Relaxed surfaces of AcSeCdAs (Pmmn)

Miller indices refer to the conventional cell with roughly a = 4.3 Å, b = 4.6 Å, c = 11.5 Å. A slab's termination, or an adsorbate's site, needn't be the most stable one. Unless it was free, the lattice is the bulk crystal's, which may come from another functional.

A (001) slab (2 Ac, 2 As, 2 Cd and 2 Se atoms), relaxed in r2SCAN+rVV10:
8
Lattice="4.278 0 0 0 4.5885 0 0 0 25.0037" pbc="T T F"
Se 1.069 1.147 7.818
Ac 3.208 3.441 8.592
As 1.069 3.441 10.901
Cd 1.069 1.147 12.296
Cd 3.208 3.441 12.708
As 3.208 1.147 14.103
Ac 1.069 1.147 16.412
Se 3.208 3.441 17.185

A (102) slab (6 Ac, 6 As, 6 Cd and 6 Se atoms), relaxed in r2SCAN+rVV10:
24
Lattice="4.5885 0 0 0 14.4743 0 0 0 25.8872" pbc="T T F"
Se 1.147 7.84 8.134
Cd 1.147 1.721 8.975
As 1.147 13.322 9.228
As 3.441 2.908 9.321
Ac 3.441 6.205 9.264
Ac 1.147 10.277 10.018
Cd 3.441 0.02 10.055
Se 3.441 8.606 11.241
Se 1.147 5.318 11.382
Cd 1.147 13.551 12.007
Ac 3.441 3.432 12.466
As 3.441 0.289 12.862
As 1.147 10.958 13.025
Ac 1.147 7.815 13.421
Cd 3.441 12.171 13.88
Se 3.441 5.929 14.505
Se 1.147 2.642 14.646
Cd 1.147 11.227 15.832
Ac 3.441 0.97 15.869
Ac 1.147 5.042 16.623
As 1.147 8.339 16.566
As 3.441 12.399 16.659
Cd 3.441 9.526 16.912
Se 3.441 3.407 17.753

A (010) slab (6 Ac, 6 As, 6 Cd and 6 Se atoms), relaxed in r2SCAN+rVV10:
24
Lattice="4.278 0 0 0 11.6748 0 0 0 27.2713" pbc="T T F"
As 3.208 4.227 7.703
Se 1.069 10.785 7.896
Cd 1.069 5.722 7.97
Ac 1.069 2.016 8.358
Ac 3.208 9.854 9.897
As 1.069 7.404 10.019
Cd 3.208 5.602 10.185
Se 3.208 1.325 10.457
Se 1.069 10.455 12.324
Cd 1.069 6.038 12.414
As 3.208 4.262 12.559
Ac 1.069 1.945 12.756
Ac 3.208 9.729 14.515
As 1.069 7.413 14.712
Se 3.208 1.22 14.947
Cd 3.208 5.637 14.857
Se 1.069 10.35 16.814
Cd 1.069 6.073 17.086
As 3.208 4.27 17.252
Ac 1.069 1.821 17.374
Ac 3.208 9.659 18.913
Cd 3.208 5.953 19.301
Se 3.208 0.89 19.375
As 1.069 7.448 19.569

A (101) slab (6 Ac, 6 As, 6 Cd and 6 Se atoms), relaxed in r2SCAN+rVV10:
24
Lattice="4.5885 0 0 0 12.4339 0 0 0 26.9399" pbc="T T F"
As 1.147 2.428 7.738
Se 1.147 9.435 8.191
Cd 3.441 3.469 8.303
Ac 1.147 12.257 9.385
Ac 3.441 8.232 9.748
Cd 1.147 3.715 10.27
As 3.441 5.143 10.664
Se 3.441 11.052 11.055
As 1.147 1.42 12.04
Se 1.147 8.021 12.05
Cd 3.441 2.833 12.285
Ac 1.147 10.969 13.35
Ac 3.441 6.54 13.59
Cd 1.147 2.242 14.655
As 3.441 3.654 14.9
Se 3.441 9.488 14.89
Se 1.147 6.456 15.885
As 1.147 12.365 16.276
Cd 3.441 1.359 16.67
Ac 1.147 9.277 17.192
Ac 3.441 5.251 17.555
Cd 1.147 1.605 18.637
Se 3.441 8.074 18.749
As 3.441 2.647 19.202
